Relaxed structures: Na3SeO4F

In Na3SeO4F, every Na atom was replaced by Li or Rb. Each began in the structure of Na3SeO4F, and the atoms and the lattice relaxed within its symmetry.

Na3SeO4F (P-43m), relaxed in PBEsol (VASP):
{"group": "P-43m", "cell": {"a": 5.025}, "sites": [["F", "1b", 0.5, 0.5, 0.5], ["Na", "3c", 0, 0.5, 0.5], ["O", "4e", 0.1913, 0.1913, 0.1913], ["Se", "1a", 0, 0, 0]]}

Na3SeO4F (P-43m), relaxed in r2SCAN (VASP):
{"group": "P-43m", "cell": {"a": 4.988}, "sites": [["F", "1b", 0.5, 0.5, 0.5], ["Na", "3c", 0, 0.5, 0.5], ["O", "4e", 0.1913, 0.1913, 0.1913], ["Se", "1a", 0, 0, 0]]}

Na3SeO4F (P-43m), relaxed in WC (GPAW):
{"group": "P-43m", "cell": {"a": 5.029}, "sites": [["F", "1b", 0.5, 0.5, 0.5], ["Na", "3c", 0, 0.5, 0.5], ["O", "4e", 0.1909, 0.1909, 0.1909], ["Se", "1a", 0, 0, 0]]}

Li3SeO4F (P-43m), unstable to distortion according to a learned potential, relaxed in PBEsol (VASP):
{"group": "P-43m", "cell": {"a": 4.645}, "sites": [["F", "1b", 0.5, 0.5, 0.5], ["Li", "3c", 0, 0.5, 0.5], ["O", "4e", 0.2072, 0.2072, 0.2072], ["Se", "1a", 0, 0, 0]]}

Li3SeO4F (P-43m), unstable to distortion according to a learned potential, relaxed in r2SCAN (VASP):
{"group": "P-43m", "cell": {"a": 4.63}, "sites": [["F", "1b", 0.5, 0.5, 0.5], ["Li", "3c", 0, 0.5, 0.5], ["O", "4e", 0.2061, 0.2061, 0.2061], ["Se", "1a", 0, 0, 0]]}

Li3SeO4F (P-43m), unstable to distortion according to a learned potential, relaxed in WC (GPAW):
{"group": "P-43m", "cell": {"a": 4.662}, "sites": [["F", "1b", 0.5, 0.5, 0.5], ["Li", "3c", 0, 0.5, 0.5], ["O", "4e", 0.2061, 0.2061, 0.2061], ["Se", "1a", 0, 0, 0]]}

Rb3SeO4F (P-43m), relaxed in PBEsol (VASP):
{"group": "P-43m", "cell": {"a": 5.745}, "sites": [["F", "1b", 0.5, 0.5, 0.5], ["O", "4e", 0.1676, 0.1676, 0.1676], ["Rb", "3c", 0, 0.5, 0.5], ["Se", "1a", 0, 0, 0]]}

Rb3SeO4F (P-43m), relaxed in r2SCAN (VASP):
{"group": "P-43m", "cell": {"a": 5.763}, "sites": [["F", "1b", 0.5, 0.5, 0.5], ["O", "4e", 0.1659, 0.1659, 0.1659], ["Rb", "3c", 0, 0.5, 0.5], ["Se", "1a", 0, 0, 0]]}

Rb3SeO4F (P-43m), relaxed in WC (GPAW):
{"group": "P-43m", "cell": {"a": 5.747}, "sites": [["F", "1b", 0.5, 0.5, 0.5], ["O", "4e", 0.1673, 0.1673, 0.1673], ["Rb", "3c", 0, 0.5, 0.5], ["Se", "1a", 0, 0, 0]]}
